Relaxed structures from a DFT study of Co substituting for Si at the Σ3 (112)[1-10] symmetric tilt grain boundary in fluorite CoSi2

They can include metastable forms and reference structures, such as a clean host or a free molecule. Learned potentials proposed many of the starting structures, and made any amorphous part.

A periodic cell (Co67Si131, net moment 2.1 μB), relaxed in r2SCAN with the first 27 atoms held:
198
Lattice="11.276 0 0 0 9.2068 0 0 0 24.1439" pbc="T T T"
Si 0.94 2.665 0.966
Si 4.698 2.665 0.966
Si 8.457 2.665 0.966
Co 0.94 4.941 1.145
Co 4.698 4.941 1.145
Co 8.457 4.941 1.145
Si 0.94 7.253 1.174
Si 4.698 7.253 1.174
Si 8.457 7.253 1.174
Si 0.94 2.049 22.768
Si 4.698 2.049 22.768
Si 8.457 2.049 22.768
Si 0.94 6.707 22.861
Si 4.698 6.707 22.861
Si 8.457 6.707 22.861
Co 0.94 4.336 22.952
Co 4.698 4.336 22.952
Co 8.457 4.336 22.952
Si 2.819 5.311 23.992
Si 6.578 5.311 23.992
Si 10.336 5.311 23.992
Co 2.819 7.699 24.004
Co 6.578 7.699 24.004
Co 10.336 7.699 24.004
Si 2.819 0.884 24.141
Si 6.578 0.884 24.141
Si 10.336 0.884 24.141
Co 2.819 1.856 2
Co 6.577 1.853 2.001
Co 10.336 1.853 2.001
Si 2.819 8.727 2.097
Si 6.577 8.724 2.094
Si 10.336 8.724 2.094
Si 2.819 4.182 2.212
Si 6.577 4.18 2.211
Si 10.337 4.18 2.211
Si 0.94 1.137 3.194
Si 4.696 1.137 3.194
Si 8.456 1.135 3.193
Co 0.94 8.057 3.249
Co 4.697 8.057 3.249
Co 8.457 8.055 3.248
Si 0.941 5.72 3.269
Si 4.698 5.72 3.269
Si 8.457 5.719 3.268
Si 2.82 2.631 4.255
Si 6.577 2.63 4.253
Si 10.338 2.63 4.252
Co 6.578 4.945 4.348
Co 10.338 4.945 4.349
Co 2.82 4.948 4.351
Si 2.818 7.261 4.358
Si 6.576 7.258 4.351
Si 10.336 7.258 4.351
Co 0.943 1.89 5.355
Co 4.697 1.89 5.355
Co 8.458 1.888 5.353
Si 0.942 4.197 5.429
Si 4.697 4.196 5.428
Si 8.458 4.192 5.422
Si 0.944 8.792 5.423
Si 4.697 8.793 5.422
Si 8.458 8.789 5.419
Si 6.576 1.125 6.446
Si 10.339 1.125 6.446
Si 2.82 1.141 6.476
Si 2.82 5.73 6.518
Si 6.575 5.729 6.51
Si 10.341 5.729 6.51
Co 2.821 8.035 6.528
Co 6.579 8.027 6.521
Co 10.338 8.027 6.521
Si 0.937 2.677 7.529
Si 4.699 2.677 7.529
Si 8.456 2.668 7.526
Co 0.945 4.983 7.608
Co 4.696 4.983 7.607
Co 8.458 4.972 7.601
Si 0.941 7.281 7.627
Si 4.699 7.28 7.628
Si 8.458 7.266 7.617
Co 2.818 1.927 8.63
Co 6.577 1.9 8.612
Co 10.335 1.9 8.612
Si 2.82 4.2 8.738
Si 6.574 4.188 8.66
Si 10.342 4.188 8.659
Si 2.818 8.823 8.663
Si 6.576 8.804 8.656
Si 10.336 8.803 8.656
Si 8.457 1.112 9.626
Si 0.974 1.192 9.677
Si 4.662 1.192 9.677
Si 8.456 5.644 9.765
Si 0.943 5.699 9.756
Si 4.694 5.698 9.756
Co 8.455 8.041 9.847
Co 0.92 8.099 9.854
Co 4.715 8.099 9.855
Si 6.575 7.161 10.706
Si 10.336 7.162 10.706
Si 2.818 7.261 10.717
Si 6.599 2.5 10.795
Si 10.315 2.501 10.795
Co 2.819 2.589 10.926
Co 6.561 4.867 10.866
Co 10.35 4.866 10.865
Co 2.818 5.05 10.879
Co 8.459 1.474 11.924
Si 0.955 3.834 11.863
Si 4.682 3.831 11.865
Si 8.457 3.891 11.9
Co 0.818 1.378 11.967
Co 4.822 1.377 11.966
Si 0.93 8.286 12.1
Si 4.706 8.285 12.1
Si 8.456 8.299 12.076
Si 2.816 6.468 13.041
Si 6.568 6.491 13.039
Si 10.342 6.491 13.039
Si 2.82 1.834 13.119
Co 2.818 4.173 13.12
Co 6.574 4.211 13.198
Co 10.341 4.212 13.198
Si 6.6 1.912 13.262
Si 10.314 1.912 13.263
Co 0.941 7.296 14.088
Co 4.692 7.295 14.087
Co 8.455 7.318 14.067
Si 0.921 0.428 14.186
Si 4.715 0.428 14.186
Si 8.456 0.442 14.182
Si 0.959 4.972 14.242
Si 4.678 4.971 14.241
Si 8.457 4.994 14.266
Si 2.818 8.043 15.25
Co 2.818 1.135 15.272
Co 6.589 1.121 15.338
Co 10.324 1.121 15.338
Si 2.818 3.449 15.28
Si 6.577 3.459 15.332
Si 10.336 3.459 15.332
Si 6.573 8.038 15.256
Si 10.338 8.039 15.256
Si 0.942 6.541 16.32
Si 4.694 6.541 16.32
Si 8.456 6.553 16.32
Si 0.944 1.924 16.403
Si 4.693 1.923 16.402
Si 8.457 1.932 16.431
Co 0.949 4.231 16.396
Co 4.688 4.231 16.396
Co 8.456 4.242 16.41
Co 2.818 7.304 17.417
Co 6.575 7.298 17.421
Co 10.337 7.299 17.421
Si 2.818 0.403 17.461
Si 6.577 0.398 17.499
Si 10.336 0.398 17.5
Si 2.818 4.998 17.477
Si 6.569 4.995 17.48
Si 10.344 4.996 17.48
Si 0.942 8.073 18.509
Si 4.694 8.072 18.508
Si 8.456 8.072 18.511
Co 0.946 1.17 18.582
Co 4.69 1.169 18.581
Co 8.456 1.169 18.6
Si 0.942 3.472 18.565
Si 4.695 3.472 18.566
Si 8.456 3.472 18.576
Si 2.819 6.538 19.595
Si 6.577 6.535 19.599
Si 10.337 6.535 19.599
Si 2.818 1.94 19.676
Si 6.571 1.938 19.675
Si 10.341 1.938 19.675
Co 2.819 4.233 19.667
Co 6.575 4.23 19.667
Co 10.339 4.23 19.666
Si 0.942 0.418 20.724
Si 4.697 0.418 20.724
Si 8.458 0.415 20.734
Si 0.941 5.021 20.732
Si 4.697 5.021 20.732
Si 8.457 5.019 20.731
Co 0.941 7.315 20.684
Co 4.699 7.315 20.684
Co 8.458 7.312 20.684
Si 2.821 8.092 21.712
Si 6.579 8.091 21.713
Si 10.338 8.091 21.713
Si 2.819 3.565 21.831
Si 6.577 3.566 21.832
Si 10.337 3.566 21.832
Co 2.819 1.167 21.909
Co 6.576 1.166 21.91
Co 10.338 1.166 21.91

A periodic cell (Co67Si131), relaxed in r2SCAN with the first 27 atoms held:
198
Lattice="11.276 0 0 0 9.2068 0 0 0 24.1439" pbc="T T T"
Si 0.94 2.665 0.966
Si 4.698 2.665 0.966
Si 8.457 2.665 0.966
Co 0.94 4.941 1.145
Co 4.698 4.941 1.145
Co 8.457 4.941 1.145
Si 0.94 7.253 1.174
Si 4.698 7.253 1.174
Si 8.457 7.253 1.174
Si 0.94 2.049 22.768
Si 4.698 2.049 22.768
Si 8.457 2.049 22.768
Si 0.94 6.707 22.861
Si 4.698 6.707 22.861
Si 8.457 6.707 22.861
Co 0.94 4.336 22.952
Co 4.698 4.336 22.952
Co 8.457 4.336 22.952
Si 2.819 5.311 23.992
Si 6.578 5.311 23.992
Si 10.336 5.311 23.992
Co 2.819 7.699 24.004
Co 6.578 7.699 24.004
Co 10.336 7.699 24.004
Si 2.819 0.884 24.141
Si 6.578 0.884 24.141
Si 10.336 0.884 24.141
Co 6.577 1.85 2.004
Co 10.337 1.849 2.003
Co 2.819 1.851 2.003
Si 2.819 8.721 2.093
Si 6.58 8.721 2.094
Si 10.335 8.721 2.094
Si 2.819 4.171 2.208
Si 6.578 4.174 2.209
Si 10.337 4.173 2.209
Si 0.94 1.128 3.2
Si 4.697 1.128 3.2
Si 8.457 1.128 3.197
Co 0.936 8.049 3.245
Co 4.701 8.049 3.244
Si 0.938 5.71 3.267
Si 4.701 5.71 3.267
Si 8.458 5.711 3.269
Co 8.457 8.049 3.25
Si 2.82 2.613 4.258
Si 6.575 2.615 4.259
Si 10.341 2.615 4.26
Co 2.819 4.926 4.346
Co 6.58 4.931 4.349
Co 10.335 4.931 4.349
Si 2.818 7.234 4.325
Si 6.578 7.245 4.351
Si 10.335 7.244 4.351
Co 0.946 1.866 5.374
Co 4.694 1.866 5.373
Co 8.458 1.872 5.361
Si 0.94 4.165 5.417
Si 4.7 4.165 5.417
Si 8.458 4.171 5.426
Si 0.936 8.769 5.416
Si 4.707 8.769 5.416
Si 8.459 8.77 5.428
Si 2.82 1.108 6.484
Si 6.581 1.1 6.457
Si 10.335 1.1 6.456
Si 2.821 5.701 6.506
Si 6.58 5.702 6.514
Si 10.337 5.702 6.514
Co 2.821 8.002 6.476
Co 6.579 8.003 6.527
Co 10.339 8.003 6.526
Si 8.456 2.634 7.545
Si 0.951 2.632 7.557
Si 4.689 2.632 7.556
Co 0.941 4.93 7.589
Co 4.701 4.928 7.589
Co 8.459 4.94 7.605
Si 0.946 7.227 7.595
Si 4.694 7.226 7.595
Si 8.458 7.24 7.614
Co 6.58 1.847 8.636
Co 10.334 1.848 8.636
Si 2.82 8.735 8.595
Co 2.82 1.862 8.693
Si 2.821 4.18 8.681
Si 6.578 4.16 8.677
Si 10.338 4.161 8.676
Si 6.552 8.742 8.675
Si 10.362 8.743 8.675
Si 0.896 1.1 9.69
Si 4.744 1.1 9.692
Si 8.458 1.087 9.68
Si 0.926 5.648 9.755
Si 4.713 5.648 9.754
Si 8.458 5.658 9.759
Co 0.997 7.986 9.814
Co 4.642 7.985 9.814
Co 8.457 8.019 9.839
Si 6.53 7.183 10.72
Si 10.384 7.183 10.719
Co 2.821 0.319 10.784
Si 6.593 2.515 10.803
Si 10.323 2.516 10.801
Si 2.818 2.678 10.826
Co 6.608 4.876 10.877
Co 10.308 4.877 10.877
Co 2.819 4.997 10.859
Co 0.955 1.643 11.948
Si 0.906 3.993 11.882
Si 4.734 3.996 11.878
Co 8.46 1.534 11.961
Co 4.684 1.647 11.95
Si 8.458 3.91 11.955
Si 1.249 8.385 12.02
Si 4.391 8.385 12.021
Si 8.459 8.36 12.064
Si 2.819 6.48 13.011
Si 6.575 6.58 13.05
Si 10.337 6.584 13.05
Co 2.822 4.22 13.152
Co 6.58 4.316 13.235
Co 10.337 4.32 13.236
Si 2.817 1.927 13.274
Si 6.574 1.996 13.252
Si 10.343 1.999 13.252
Co 0.973 7.387 14.034
Co 4.665 7.386 14.035
Co 8.456 7.395 14.08
Si 0.912 0.5 14.157
Si 4.725 0.5 14.157
Si 8.457 0.517 14.167
Si 0.959 5.055 14.269
Si 4.682 5.055 14.27
Si 8.458 5.076 14.284
Si 6.559 8.101 15.249
Si 10.356 8.102 15.247
Co 2.819 1.16 15.328
Co 6.578 1.182 15.326
Co 10.336 1.183 15.326
Si 2.819 3.504 15.323
Si 6.577 3.516 15.344
Si 10.336 3.517 15.344
Si 2.82 8.091 15.271
Si 0.945 6.605 16.304
Si 4.693 6.604 16.306
Si 8.457 6.61 16.323
Si 0.944 1.973 16.419
Si 4.694 1.972 16.419
Si 8.457 1.979 16.423
Co 0.948 4.289 16.408
Co 4.69 4.287 16.409
Co 8.457 4.294 16.421
Co 2.819 7.331 17.427
Co 6.569 7.341 17.414
Co 10.344 7.343 17.413
Si 2.818 0.432 17.492
Si 6.579 0.44 17.488
Si 10.335 0.44 17.488
Si 2.82 5.032 17.499
Si 6.57 5.038 17.491
Si 10.344 5.04 17.491
Si 0.941 8.105 18.515
Si 4.696 8.104 18.515
Si 8.457 8.104 18.508
Co 0.939 1.201 18.59
Co 4.698 1.2 18.59
Co 8.457 1.2 18.593
Si 0.94 3.504 18.572
Si 4.697 3.504 18.573
Si 8.456 3.502 18.579
Si 2.82 6.559 19.602
Si 6.576 6.563 19.595
Si 10.338 6.563 19.594
Si 2.819 1.964 19.68
Si 6.577 1.964 19.68
Si 10.336 1.964 19.681
Co 2.819 4.253 19.676
Co 6.577 4.256 19.672
Co 10.337 4.256 19.671
Si 0.94 0.433 20.726
Si 4.699 0.433 20.726
Si 8.457 0.432 20.727
Si 0.939 5.038 20.737
Si 4.699 5.038 20.737
Si 8.457 5.038 20.737
Co 0.94 7.331 20.687
Co 4.7 7.332 20.687
Co 8.458 7.33 20.681
Si 2.821 8.104 21.717
Si 6.582 8.103 21.716
Si 10.336 8.103 21.716
Si 2.819 3.573 21.836
Si 6.577 3.574 21.833
Si 10.337 3.574 21.832
Co 2.819 1.177 21.908
Co 6.578 1.176 21.909
Co 10.336 1.176 21.909

A periodic cell (Co67Si131), relaxed in r2SCAN with the first 27 atoms held:
198
Lattice="11.276 0 0 0 9.2068 0 0 0 24.1439" pbc="T T T"
Si 0.94 2.665 0.966
Si 4.698 2.665 0.966
Si 8.457 2.665 0.966
Co 0.94 4.941 1.145
Co 4.698 4.941 1.145
Co 8.457 4.941 1.145
Si 0.94 7.253 1.174
Si 4.698 7.253 1.174
Si 8.457 7.253 1.174
Si 0.94 2.049 22.768
Si 4.698 2.049 22.768
Si 8.457 2.049 22.768
Si 0.94 6.707 22.861
Si 4.698 6.707 22.861
Si 8.457 6.707 22.861
Co 0.94 4.336 22.952
Co 4.698 4.336 22.952
Co 8.457 4.336 22.952
Si 2.819 5.311 23.992
Si 6.578 5.311 23.992
Si 10.336 5.311 23.992
Co 2.819 7.699 24.004
Co 6.578 7.699 24.004
Co 10.336 7.699 24.004
Si 2.819 0.884 24.141
Si 6.578 0.884 24.141
Si 10.336 0.884 24.141
Co 2.819 1.848 2.005
Co 6.578 1.846 2.006
Co 10.337 1.848 2.005
Si 2.819 8.719 2.095
Si 6.578 8.717 2.095
Si 10.337 8.718 2.095
Si 2.819 4.17 2.213
Si 6.578 4.169 2.212
Si 10.337 4.171 2.214
Si 0.94 1.123 3.204
Si 4.697 1.121 3.199
Si 8.458 1.122 3.202
Co 0.939 8.043 3.249
Co 4.698 8.043 3.249
Co 8.458 8.043 3.248
Si 0.941 5.702 3.273
Si 4.7 5.702 3.272
Si 8.46 5.702 3.273
Si 2.82 2.606 4.266
Si 6.581 2.604 4.268
Si 10.341 2.606 4.267
Si 2.818 7.231 4.345
Si 6.579 7.229 4.341
Si 10.337 7.233 4.348
Co 2.82 4.922 4.354
Co 6.58 4.918 4.353
Co 10.338 4.921 4.357
Co 0.944 1.859 5.376
Co 4.697 1.853 5.37
Co 8.465 1.856 5.374
Si 0.943 4.158 5.437
Si 4.699 4.152 5.427
Si 8.459 4.154 5.431
Si 0.94 8.762 5.425
Si 4.702 8.759 5.426
Si 8.463 8.759 5.423
Si 2.82 1.089 6.488
Si 6.579 1.083 6.464
Si 10.344 1.091 6.485
Si 2.82 5.681 6.524
Si 6.58 5.679 6.521
Si 10.341 5.685 6.527
Co 2.819 7.989 6.508
Co 6.585 7.981 6.506
Co 10.338 7.989 6.518
Si 0.95 2.604 7.575
Si 4.692 2.597 7.568
Si 8.468 2.604 7.568
Co 0.942 4.911 7.62
Co 4.7 4.901 7.609
Co 8.461 4.912 7.613
Si 0.944 7.213 7.597
Si 4.699 7.204 7.578
Si 8.46 7.214 7.603
Co 6.575 1.826 8.648
Si 6.574 8.737 8.649
Co 2.82 1.843 8.685
Co 10.358 1.836 8.687
Si 2.821 4.134 8.713
Si 6.582 4.13 8.685
Si 10.338 4.138 8.698
Si 2.818 8.747 8.655
Si 10.344 8.744 8.663
Si 8.462 1.064 9.691
Si 4.694 1.038 9.751
Si 0.962 1.056 9.787
Si 0.939 5.614 9.774
Si 4.7 5.605 9.762
Si 8.455 5.612 9.769
Co 4.699 7.947 9.769
Co 0.94 7.97 9.8
Co 8.453 7.986 9.814
Si 6.571 7.137 10.697
Si 2.823 7.154 10.705
Si 10.344 7.153 10.703
Si 6.568 2.469 10.789
Si 2.83 2.504 10.887
Si 10.376 2.48 10.851
Co 6.58 4.845 10.896
Co 2.825 4.889 10.912
Co 10.322 4.865 10.902
Si 4.709 3.896 11.899
Si 0.944 3.957 11.899
Co 8.487 1.529 11.961
Co 4.687 1.581 11.999
Si 8.43 3.894 11.95
Si 1.003 8.44 12.015
Si 4.664 8.421 11.978
Si 8.476 8.364 12.041
Co 1.032 1.623 12.066
Si 2.796 6.387 13.019
Si 6.577 6.543 13.032
Si 10.332 6.548 13.036
Si 6.647 1.927 13.2
Co 2.826 4.057 13.229
Co 10.341 4.256 13.226
Si 10.344 1.94 13.275
Co 6.538 4.271 13.28
Co 0.955 7.346 14.032
Co 4.665 7.362 14.015
Si 4.657 0.444 14.106
Co 8.447 7.377 14.063
Si 0.942 0.475 14.177
Si 8.451 0.485 14.183
Co 4.772 2.782 14.301
Si 0.952 5.035 14.268
Si 4.644 5.128 14.25
Si 8.464 5.059 14.278
Co 2.83 1.292 15.182
Si 6.546 8.11 15.23
Si 10.355 8.082 15.231
Si 2.812 8.151 15.205
Co 6.538 1.203 15.303
Co 10.319 1.152 15.341
Si 10.334 3.499 15.349
Si 2.742 3.536 15.397
Si 6.665 3.541 15.405
Si 0.941 6.616 16.299
Si 4.691 6.61 16.299
Si 8.457 6.612 16.316
Si 0.931 1.982 16.4
Si 8.453 1.97 16.426
Co 0.914 4.314 16.433
Co 4.691 4.276 16.374
Co 8.485 4.297 16.44
Si 4.693 1.959 16.482
Si 2.809 0.472 17.383
Co 6.567 7.346 17.402
Co 2.821 7.382 17.377
Co 10.34 7.356 17.412
Si 6.574 0.436 17.479
Si 10.336 0.442 17.506
Si 6.57 5.048 17.491
Si 2.824 5.066 17.484
Si 10.336 5.061 17.513
Si 0.947 8.116 18.506
Si 4.692 8.111 18.508
Si 8.451 8.105 18.509
Co 0.957 1.211 18.565
Co 4.674 1.199 18.584
Co 8.447 1.202 18.59
Si 0.937 3.514 18.579
Si 4.694 3.52 18.566
Si 8.459 3.505 18.592
Si 2.818 6.584 19.572
Si 6.575 6.571 19.591
Si 10.336 6.572 19.597
Si 2.815 1.974 19.684
Si 6.561 1.962 19.678
Si 10.341 1.965 19.673
Co 2.822 4.274 19.662
Co 6.569 4.259 19.664
Co 10.337 4.261 19.682
Si 0.945 0.44 20.71
Si 4.694 0.435 20.723
Si 8.455 0.435 20.726
Si 0.943 5.044 20.739
Si 4.697 5.044 20.74
Si 8.451 5.04 20.739
Co 0.942 7.335 20.678
Co 4.697 7.331 20.677
Co 8.456 7.332 20.682
Si 2.821 8.104 21.712
Si 6.579 8.104 21.715
Si 10.338 8.105 21.715
Si 2.819 3.578 21.826
Si 6.577 3.576 21.829
Si 10.336 3.576 21.835
Co 2.818 1.177 21.911
Co 6.575 1.177 21.907
Co 10.338 1.178 21.903

A periodic cell (Co67Si131, net moment 1.9 μB), relaxed in r2SCAN with the first 27 atoms held:
198
Lattice="11.276 0 0 0 9.2068 0 0 0 24.1439" pbc="T T T"
Si 0.94 2.665 0.966
Si 4.698 2.665 0.966
Si 8.457 2.665 0.966
Co 0.94 4.941 1.145
Co 4.698 4.941 1.145
Co 8.457 4.941 1.145
Si 0.94 7.253 1.174
Si 4.698 7.253 1.174
Si 8.457 7.253 1.174
Si 0.94 2.049 22.768
Si 4.698 2.049 22.768
Si 8.457 2.049 22.768
Si 0.94 6.707 22.861
Si 4.698 6.707 22.861
Si 8.457 6.707 22.861
Co 0.94 4.336 22.952
Co 4.698 4.336 22.952
Co 8.457 4.336 22.952
Si 2.819 5.311 23.992
Si 6.578 5.311 23.992
Si 10.336 5.311 23.992
Co 2.819 7.699 24.004
Co 6.578 7.699 24.004
Co 10.336 7.699 24.004
Si 2.819 0.884 24.141
Si 6.578 0.884 24.141
Si 10.336 0.884 24.141
Co 2.818 1.855 2.007
Co 6.577 1.855 2.006
Co 10.336 1.856 2.007
Si 2.818 8.728 2.091
Si 6.577 8.727 2.091
Si 10.336 8.728 2.091
Si 2.819 4.181 2.211
Si 6.578 4.18 2.208
Si 10.337 4.181 2.211
Si 0.938 1.145 3.21
Si 4.697 1.143 3.208
Si 8.456 1.143 3.208
Co 0.938 8.064 3.246
Co 4.696 8.062 3.246
Co 8.457 8.062 3.246
Si 0.939 5.727 3.266
Si 4.696 5.726 3.265
Si 8.457 5.726 3.265
Si 2.819 2.638 4.264
Si 6.577 2.637 4.261
Si 10.335 2.638 4.264
Co 2.817 4.955 4.346
Co 6.577 4.954 4.341
Co 10.337 4.955 4.345
Si 2.816 7.268 4.347
Si 6.576 7.266 4.342
Si 10.336 7.267 4.347
Co 0.939 1.907 5.379
Co 4.701 1.904 5.375
Co 8.453 1.905 5.374
Si 0.939 4.206 5.429
Si 4.698 4.2 5.418
Si 8.456 4.2 5.418
Si 0.941 8.812 5.414
Si 4.698 8.81 5.413
Si 8.459 8.811 5.413
Si 6.577 1.149 6.49
Si 2.819 1.15 6.483
Si 10.333 1.151 6.483
Si 2.818 5.749 6.504
Si 6.578 5.747 6.5
Si 10.338 5.749 6.504
Co 2.816 8.053 6.508
Co 6.578 8.05 6.501
Co 10.339 8.053 6.509
Si 0.938 2.679 7.571
Si 4.706 2.671 7.566
Si 8.445 2.671 7.566
Co 0.94 4.993 7.596
Co 4.701 4.981 7.58
Co 8.455 4.981 7.581
Si 0.939 7.3 7.601
Si 4.697 7.287 7.582
Si 8.457 7.287 7.583
Si 6.576 8.823 8.644
Co 2.83 1.927 8.666
Co 6.576 1.911 8.694
Co 10.323 1.927 8.666
Si 2.821 4.227 8.668
Si 6.577 4.215 8.663
Si 10.333 4.227 8.667
Si 2.818 8.831 8.653
Si 10.334 8.831 8.654
Si 0.938 1.169 9.744
Si 0.938 5.745 9.729
Si 4.703 5.727 9.715
Si 8.448 5.728 9.716
Si 4.69 1.138 9.767
Si 8.463 1.139 9.768
Co 0.937 8.093 9.819
Co 4.702 8.06 9.779
Co 8.448 8.061 9.78
Si 6.575 7.246 10.702
Si 2.814 7.274 10.725
Si 10.337 7.274 10.725
Si 2.83 2.609 10.826
Si 10.322 2.609 10.827
Si 6.575 2.564 10.86
Co 2.838 4.994 10.857
Co 6.575 4.955 10.85
Co 10.313 4.994 10.856
Si 0.937 4.114 11.732
Si 4.708 4.061 11.781
Si 8.443 4.063 11.78
Co 0.939 1.855 11.936
Si 4.662 8.468 12.009
Si 8.491 8.469 12.009
Co 4.659 1.683 12.063
Co 8.492 1.685 12.063
Si 0.939 8.467 12.08
Si 2.821 6.349 12.991
Si 10.328 6.349 12.992
Si 6.575 6.459 12.999
Co 2.812 3.971 13.097
Co 10.338 3.971 13.097
Co 6.577 4.131 13.152
Si 2.734 1.689 13.301
Si 10.416 1.688 13.301
Si 6.575 1.84 13.294
Co 0.937 7.151 14.016
Co 4.683 7.288 14
Co 8.467 7.288 14
Co 0.937 0.37 14.09
Si 4.701 0.391 14.219
Si 8.449 0.392 14.22
Si 0.937 4.887 14.222
Si 4.681 4.959 14.224
Si 8.47 4.96 14.224
Si 2.768 7.978 15.171
Si 6.576 7.986 15.199
Si 10.385 7.979 15.17
Si 2.823 3.385 15.314
Si 6.575 3.427 15.317
Si 10.327 3.385 15.314
Co 2.835 1.041 15.405
Co 10.316 1.042 15.405
Co 6.575 1.074 15.354
Si 0.938 6.486 16.287
Si 4.689 6.533 16.273
Si 8.464 6.534 16.273
Si 0.938 1.859 16.412
Si 4.693 1.895 16.439
Si 8.458 1.895 16.439
Co 0.937 4.173 16.368
Co 4.689 4.215 16.365
Co 8.462 4.215 16.364
Co 2.813 7.289 17.379
Co 6.577 7.284 17.378
Co 10.34 7.29 17.378
Si 6.578 0.382 17.524
Si 2.808 4.975 17.455
Si 6.575 4.978 17.458
Si 10.342 4.975 17.455
Si 2.828 0.381 17.565
Si 10.328 0.382 17.564
Si 0.938 8.048 18.498
Si 4.698 8.053 18.495
Si 8.454 8.053 18.495
Co 0.939 1.155 18.62
Co 4.707 1.161 18.618
Co 8.447 1.162 18.619
Si 0.939 3.453 18.557
Si 4.699 3.466 18.552
Si 8.456 3.466 18.551
Si 2.819 6.53 19.576
Si 6.578 6.532 19.575
Si 10.337 6.53 19.576
Si 2.82 1.936 19.692
Si 6.577 1.94 19.695
Si 10.334 1.937 19.692
Co 2.819 4.228 19.653
Co 6.577 4.23 19.655
Co 10.336 4.229 19.653
Si 0.94 0.405 20.746
Si 4.702 0.405 20.744
Si 8.455 0.406 20.744
Si 0.939 5.012 20.723
Si 4.697 5.013 20.726
Si 8.457 5.013 20.726
Co 0.941 7.302 20.672
Co 4.7 7.302 20.671
Co 8.458 7.302 20.671
Si 2.821 8.079 21.706
Si 6.579 8.079 21.708
Si 10.337 8.079 21.706
Si 2.819 3.565 21.827
Si 6.578 3.564 21.828
Si 10.337 3.565 21.827
Co 2.82 1.158 21.917
Co 6.578 1.158 21.921
Co 10.336 1.158 21.917
